Relaxed structures: BaMn on amorphous Al2O3

The learned potential PET-MAD made the oxide and the electrode by melting and quenching. DFT then relaxed the atoms toward forces of 0.1 eV/Å.

A periodic stack of oxide and electrode (Al58Ba16Mn16O87), relaxed in r2SCAN:
177
Lattice="10.5 0 0 0 10.5 0 0 0 26.6178" pbc="T T T"
Al 2.945 5.671 0.138
O 6.337 3.066 0.217
Al 0.529 0.289 0.413
O 9.107 4.238 0.401
O 6.382 5.546 0.421
Al 5.919 1.394 0.517
O 3.638 3.899 0.479
O 4.153 1.069 0.59
Al 3.684 9.827 0.736
O 1.859 9.601 0.765
Al 2.977 2.357 0.938
O 1.245 5.669 0.922
Al 7.405 4.253 1.036
Al 1.216 7.635 0.981
O 9.901 7.856 1.005
Al 5.832 7.207 1.053
O 4.15 6.43 1.406
Al 10.283 4.995 1.565
O 5.087 9.106 1.561
O 10.35 0.954 1.899
O 6.36 1.065 2.186
O 8.156 9.505 2.327
O 6.808 7.256 2.511
O 2.47 2.15 2.629
O 9.211 5.994 2.605
O 2.06 7.514 2.599
Al 6.42 9.786 2.617
O 7.575 3.815 2.73
O 0.324 3.816 2.759
Al 8.827 7.845 2.75
Al 0.712 2.098 2.967
Al 3.426 6.345 3.043
Al 9.447 0.064 3.263
Al 6.843 2.329 3.486
O 10.227 8.924 3.501
O 2.813 4.784 3.659
Al 8.282 5.094 3.858
O 8.136 1.077 4.001
O 5.089 2.772 3.965
Al 1.182 8.151 3.983
Al 3.261 2.924 4.094
Al 6.368 7.304 4.249
O 0.223 1.129 4.345
Al 0.965 4.722 4.274
O 6.038 9.204 4.263
O 4.421 7.067 4.415
O 8.227 7.612 4.501
O 6.78 5.56 4.79
O 0.945 6.526 4.78
O 9.618 4.6 4.899
O 2.314 9.067 4.938
O 1.612 3.237 5.127
O 7.193 2.883 5.292
O 3.648 1.407 5.378
Al 5.267 2.146 5.717
Al 3.449 7.896 5.706
Al 8.182 1.287 5.79
Al 0.738 1.804 5.96
Al 8.558 8.468 5.994
Al 5.888 9.63 5.97
Al 6.645 4.393 6.132
O 9.019 10.189 6.195
Al 2.735 10.489 6.186
O 6.377 0.797 6.296
O 4.241 9.299 6.516
O 9.521 2.383 6.567
Al 9.454 4.196 6.609
Al 0.807 6.733 6.574
O 5.19 3.61 6.749
O 6.934 8.438 6.707
O 2.55 6.942 6.888
O 10.037 7.955 6.87
O 7.917 4.669 7.301
O 0.27 5.197 7.251
O 1.634 9.633 7.427
Al 10.294 9.72 7.692
Ba 2.759 4.106 7.789
Mn 1.576 0.968 8.259
Mn 10.18 1.775 8.471
Ba 3.01 8.555 9.179
Ba 6.608 2.653 9.32
Ba 6.897 9.306 9.351
Ba 9.372 5.661 9.53
Mn 9.529 0.114 9.936
Mn 2.867 1.591 9.971
Mn 9.902 2.475 10.412
Mn 0.02 8.91 10.589
Mn 1.104 0.626 10.707
Mn 1.363 3.157 10.857
Mn 4.421 1.035 11.399
Mn 8.291 0.865 11.781
Ba 4.136 4.354 12.011
Mn 6.409 0.909 12.125
Mn 10.284 9.854 12.289
Mn 2.425 1.493 12.461
Mn 10.359 1.68 12.469
Ba 3.496 9.049 12.755
Mn 1.297 3.205 12.952
Ba 0.605 6.575 12.988
Ba 7.42 8.231 12.957
Ba 8.118 3.668 13.506
Mn 1.179 0.496 13.769
Ba 4.506 1.568 14.862
Ba 8.938 0.155 15.016
Ba 0.846 3.225 16.959
Ba 1.963 8.484 17.006
Ba 8.132 6.494 17.473
O 3.546 7.822 18.824
Ba 7.466 0.934 18.857
O 1.635 9.799 19.339
O 0.303 2.015 19.368
O 6.511 6.722 19.58
Al 0.671 6.198 19.68
O 9.404 9.782 19.721
Al 4.768 7.05 19.8
Al 0.325 0.32 19.889
O 6.155 2.703 20.194
O 4.344 5.253 20.192
Al 2.728 8.723 20.242
O 1.298 4.611 20.38
O 9.386 6.737 20.387
Al 5.712 4.262 20.803
O 1.801 7.222 20.848
Al 0.726 2.879 20.863
Al 7.627 6.615 20.934
Al 9.435 8.496 20.886
O 4.485 8.321 21.045
Al 2.984 4.397 21.057
O 6.867 0.285 21.246
O 2.457 2.688 21.359
O 0.056 0.926 21.707
Al 6.032 1.764 21.746
O 7.846 8.198 21.708
O 6.98 5.181 21.779
O 2.572 9.792 21.809
O 10.141 3.373 22.218
O 4.787 3.508 22.175
O 10.437 8.868 22.265
O 4.609 0.81 22.461
Al 2.249 6.839 22.521
Al 4.253 9.358 22.475
Al 7.243 9.654 22.5
O 3.026 5.279 22.605
Al 3.28 1.92 22.742
O 7.467 2.546 22.661
Al 9.147 1.776 22.786
Al 1.126 10.233 22.759
Al 7.267 4.207 23.301
Al 10.447 4.762 23.318
O 0.642 6.412 23.29
O 3.338 7.929 23.425
O 8.421 0.107 23.458
O 5.85 9.207 23.532
O 1.823 1.169 23.625
Al 4.192 4.482 23.75
Al 10.41 7.998 23.815
O 8.795 4.702 24.09
O 3.313 2.989 24.223
O 5.91 4.301 24.403
O 1.189 9.164 24.355
O 9.21 2.071 24.737
Al 1.74 2.456 24.84
O 0.649 3.883 24.767
O 9.075 7.815 24.814
Al 2.711 8.462 24.968
Al 8.38 0.579 25.169
O 3.972 5.466 25.285
Al 5.892 9.29 25.314
Al 9.478 3.673 25.399
O 4.127 9.301 25.681
O 6.678 0.395 25.812
Al 5.257 4.441 26.13
O 2.258 7.311 26.174
O 9.477 10.189 26.234
O 6.872 8.222 26.395
Al 8.765 8.44 26.377
O 1.559 1.784 26.5

A periodic stack of oxide and electrode (Al58Ba16Mn16O87), relaxed in r2SCAN:
177
Lattice="10.5 0 0 0 10.5 0 0 0 26.3295" pbc="T T T"
O 4.944 2.565 0.178
O 4.264 5.492 0.203
O 0.007 7.516 0.223
O 7.109 4.255 0.321
Al 6.097 8.791 0.407
O 6.119 10.495 0.414
O 0.517 1.772 0.617
Al 5.429 4.243 0.731
O 7.822 8.323 0.788
Al 2.677 5.269 1.052
Al 5.913 1.459 1.24
O 0.706 9.721 1.294
O 9.951 4.171 1.369
O 4.793 8.268 1.412
Al 8.212 3.646 1.476
O 2.673 3.727 1.759
O 7.598 1.937 1.915
Al 0.634 8.002 1.94
O 1.851 6.567 2.006
Al 0.879 0.81 2.085
O 5.434 4.234 2.502
Al 7.984 7.934 2.488
O 9.555 7.151 2.587
O 4.847 1.489 2.686
Al 9.857 5.357 2.785
O 2.435 1.021 2.867
Al 3.361 2.666 2.87
O 8.212 4.68 2.968
Al 4.907 7.71 3.019
Al 8.276 0.831 3.139
O 6.583 6.987 3.063
O 10.061 0.934 3.278
O 7.799 9.545 3.277
Al 6.58 5.184 3.394
Al 3.927 0.236 3.547
O 3.948 6.417 3.748
O 1.228 8.239 3.747
Al 2.074 6.568 3.806
O 0.56 5.469 4.09
O 4.502 9.132 4.063
O 2.895 3.245 4.528
O 8.108 1.179 4.874
O 3.913 0.924 5.147
Al 10.014 0.923 5.133
O 6.626 5.09 5.125
Al 7.766 9.349 5.092
Al 0.554 8.876 5.259
O 9.482 9.689 5.428
O 1.209 0.014 5.607
Al 4.1 6.02 5.554
O 2.343 6.333 5.588
O 10.46 2.53 5.699
O 7.822 7.729 5.736
Al 4.097 2.683 5.825
Al 1.574 3.216 5.771
Al 0.517 5.925 5.912
Al 4.864 9.123 5.942
O 6.398 10.02 5.972
O 9.31 5.381 6.231
Al 7.69 6.083 6.182
O 4.444 4.446 6.321
O 4.791 7.416 6.33
Al 2.708 0.479 6.366
O 5.705 2.344 6.392
Al 7.21 1.343 6.516
O 0.407 7.651 6.508
Al 6.297 4.052 6.628
O 1.065 4.493 6.845
O 2.633 2.193 6.877
O 7.909 3.095 6.896
Al 9.623 3.734 7.031
O 3.617 9.708 7.107
O 6.857 5.457 7.625
Ba 8.935 8.675 8.007
Ba 2.584 7.552 8.17
Ba 2.002 3.328 9.293
Ba 7.977 2.592 9.644
Ba 6.059 6.173 10.001
Ba 4.973 0.047 10.171
Mn 2.828 7.684 11.646
Mn 3.186 5.482 11.677
Mn 4.705 3.298 11.836
Ba 10.331 9.817 11.807
Mn 2.481 1.693 12.029
Ba 10.33 5.269 12.338
Mn 2.883 9.883 12.292
Mn 4.448 7.628 12.692
Mn 2.653 3.762 12.858
Mn 4.819 5.252 12.907
Mn 4.198 1.684 13.064
Mn 4.549 9.79 13.389
Mn 2.23 6.277 13.648
Mn 1.749 8.444 13.669
Ba 7.08 2.634 13.995
Ba 7.033 7.763 14.093
Mn 4.272 3.476 14.518
Mn 3.449 8.475 14.691
Ba 1.399 1.274 14.806
Mn 3.815 6.114 14.808
Mn 2.637 4.311 15.154
Ba 4.71 0.434 16.671
Ba 0.948 7.809 16.688
Ba 0.351 4.221 17.823
Ba 4.594 4.384 17.775
Ba 6.841 7.746 18.621
Al 7.748 4.22 19.156
O 1.641 8.19 19.342
O 9.194 3.22 19.408
O 2.485 5.353 19.446
O 5.828 10.411 19.4
O 4.398 7.937 19.522
O 6.347 3.022 19.705
Al 2.896 7.046 19.777
O 1.261 2.72 20.143
Al 9.459 6.764 20.074
O 3.041 0.05 20.159
Al 6.635 1.286 20.206
O 0.163 0.267 20.254
O 8.724 8.448 20.29
Al 4.577 9.541 20.309
Al 1.501 9.619 20.291
O 7.951 5.652 20.436
Al 9.967 2.097 20.512
O 8.314 0.977 20.576
O 3.687 3.017 20.59
Al 2.268 4.139 20.701
Al 2.581 1.633 20.836
Al 9.159 9.982 20.952
Al 5.324 3.431 21.265
O 5.297 5.289 21.254
O 2.928 6.886 21.587
O 5.679 1.43 21.681
O 10.323 6.745 21.694
Al 7.098 5.352 21.973
O 4.85 8.971 21.962
O 1.377 9.092 21.996
O 10.023 2.722 22.231
O 7.065 3.538 22.208
Al 4.652 6.736 22.225
Al 1.39 7.363 22.305
O 1.893 1.253 22.405
O 2.025 4.156 22.473
O 6.432 6.861 22.741
O 9.506 10.134 22.707
O 4.821 3.436 23.11
Al 0.809 10.409 23.142
Al 8.638 3.297 23.171
O 8.557 5.117 23.183
Al 6.044 2.141 23.279
Al 9.676 6.406 23.338
Al 1.076 2.656 23.408
Al 5.171 9.883 23.462
Al 3.396 4.264 23.646
O 3.992 5.99 23.829
O 6.947 9.572 23.815
O 7.746 1.82 23.9
O 0.846 6.713 23.884
Al 8.427 0.169 24.038
Al 7.035 7.796 24.054
O 4.93 1.002 24.16
O 0.351 1.255 24.299
O 8.744 7.545 24.404
O 4.205 8.838 24.498
O 2.675 2.959 24.649
O 1.212 9.467 24.659
Al 3.78 1.731 25.364
Al 4.316 6.932 25.353
Al 2.792 9.286 25.409
O 6.036 7.48 25.463
O 9.257 10.123 25.537
Al 1.205 6.718 25.578
Al 0.52 0.324 25.811
O 2.701 7.554 25.923
Al 9.151 8.413 25.942
O 2.819 0.419 26.023
O 1.468 5.071 26.096
Al 0.375 3.548 26.213

A periodic stack of oxide and electrode (Al58Ba16Mn16O87), relaxed in r2SCAN:
177
Lattice="10.5 0 0 0 10.5 0 0 0 27.3015" pbc="T T T"
O 8.316 10.106 0.114
O 4.923 3.225 0.237
Al 4.002 1.709 0.259
Al 2.334 5.903 0.413
O 5.963 7.954 0.392
O 5.366 0.382 0.619
Al 9.565 5.777 0.564
Al 4.72 9.236 0.647
Al 6.551 3.646 0.81
O 8.929 4.08 0.818
Al 10.118 10.075 0.819
Al 7.083 0.465 1.023
O 1.51 10.014 1.029
O 7.452 2.16 1.096
O 0.694 5.551 1.117
O 10.178 1.309 1.15
O 8.513 6.936 1.159
O 2.526 7.513 1.212
Al 1.543 1.254 1.526
O 6.08 5.25 1.648
Al 6.877 6.889 1.562
Al 9.183 2.594 1.92
O 2.889 4.928 1.973
O 3.318 1.727 2.069
O 9.788 9.17 2.28
O 4.275 9.289 2.388
Al 4.519 5.179 2.542
Al 1.224 4.714 2.631
O 0.452 3.126 2.671
O 7.082 10.15 2.674
Al 3.124 7.983 2.796
O 7.095 7.57 3.237
Al 8.315 8.928 3.229
O 4.393 6.782 3.331
O 1.136 0.631 3.352
O 8.401 2.396 3.477
Al 5.445 10.114 3.489
Al 3.935 2.384 3.584
Al 0.473 9.517 3.568
O 4.839 3.958 3.771
O 1.822 8.373 3.945
O 5.373 1.331 4.011
Al 0.92 2.171 4.128
O 1.004 5.244 4.302
Al 5.743 7.359 4.399
Al 7.125 1.912 4.524
O 2.49 2.957 4.521
O 9.48 9.18 4.62
O 5.415 9.007 4.846
Al 5.425 4.364 5.46
O 6.099 6.045 5.526
O 0.021 1.896 5.566
Al 2.486 4.624 5.588
O 7.664 0.708 5.696
O 6.787 3.265 5.672
Al 1.881 7.882 5.742
Al 10.486 5.567 5.76
O 2.776 6.405 5.936
O 8.813 5.219 6.149
O 0.197 7.289 6.136
Al 9.489 8.596 6.31
Al 9.203 1.008 6.413
O 4.008 4.175 6.423
O 2.071 9.328 6.636
O 1.007 4.354 6.681
O 7.935 7.941 6.717
Al 7.399 6.297 6.844
Al 7.974 3.792 6.916
Al 0.459 2.736 7.117
O 9.924 10.087 7.183
Ba 5.954 9.778 7.26
O 9.143 2.572 7.453
O 1.431 1.565 7.887
O 7.034 4.903 7.915
Al 1.281 10.224 7.97
Ba 3.938 6.105 8.28
Ba 3.441 2.055 9.54
Ba 7.335 4.011 10.684
Ba 7.356 10.08 11.617
Ba 1.809 9.852 11.752
Ba 1.193 4.687 12.048
Mn 5.224 1.737 12.289
Ba 4.953 6.978 12.368
Mn 4.565 3.779 12.62
Mn 2.753 2.234 13.245
Mn 6.882 2.301 13.499
Mn 4.476 0.19 13.633
Mn 6.236 4.259 13.971
Mn 3.532 4.598 14.374
Mn 4.688 2.439 14.605
Mn 6.296 0.615 14.746
Ba 9.887 1.165 14.697
Mn 1.893 3.336 14.757
Mn 2.964 0.918 15.001
Ba 9.293 4.926 15.389
Ba 2.512 8.126 15.572
Ba 6.654 7.946 15.745
Mn 5.226 4.364 15.808
Mn 6.625 2.589 16.049
Mn 4.767 0.6 16.283
Mn 3.255 2.767 16.368
Mn 5.034 2.273 17.447
Ba 2.924 5.138 18.363
Ba 7.28 0.294 18.581
Ba 1.512 0.992 18.695
Ba 7.107 4.87 18.689
Al 9.641 7.727 19.213
O 9.621 5.927 19.265
O 0.064 2.94 19.91
O 0.65 8.488 19.871
Al 4.573 2.427 19.994
O 4.891 4.231 20.029
Al 10.378 4.687 20.219
O 3.077 1.485 20.569
O 1.467 5.21 20.658
O 8.536 8.319 20.687
O 8.867 0.82 20.801
Al 9.521 2.388 21.196
O 6.663 6.157 21.171
O 8.929 4.154 21.331
Al 1.386 8.636 21.415
Al 5.097 5.09 21.54
O 4.024 6.566 21.641
O 3.053 9.354 21.592
Al 9.086 9.777 21.585
O 5.237 1.783 21.696
Al 3.843 0.538 21.805
Al 2.489 5.702 21.945
Al 7.317 7.758 21.95
Al 7.719 5.104 22.162
O 3.518 4.196 22.251
O 0.235 9.688 22.337
O 5.755 8.56 22.371
O 1.604 7.215 22.491
Al 4.059 8.132 22.475
O 6.339 4.119 22.613
O 7.903 9.445 22.855
O 9.859 2.247 22.973
O 8.145 6.515 23.139
Al 5.769 2.554 23.233
O 4.501 0.112 23.418
Al 6.295 9.995 23.5
O 6.988 1.349 23.846
Al 3.16 3.9 23.917
O 0.037 5.271 23.959
Al 0.09 3.503 24.092
O 2.705 5.62 24.104
Al 0.35 9.637 24.107
Al 8.723 1.496 24.203
Al 1.203 6.662 24.211
O 3.593 8.157 24.211
O 10.404 7.899 24.406
O 1.771 2.894 24.481
O 4.722 3.431 24.59
Al 9.105 6.638 24.62
O 1.78 10.372 24.831
O 9.423 10.479 24.823
Al 3.954 9.854 25.027
O 5.824 9.345 25.154
O 9.308 2.865 25.261
Al 3.591 6.703 25.323
O 5.382 6.348 25.377
O 8.008 7.815 25.531
Al 2.182 1.455 25.57
O 3.879 1.025 25.835
Al 6.285 7.785 25.86
Al 8.93 9.214 26.022
Al 5.102 4.466 26.06
O 9.292 5.602 26.109
O 1.872 7.053 26.068
Al 8.574 4.008 26.333
O 6.862 4.226 26.423
O 3.579 5.313 26.604
O 3.542 9.032 26.666
O 10.492 8.905 26.806
Al 1.807 8.637 27.169
O 2.112 1.981 27.254
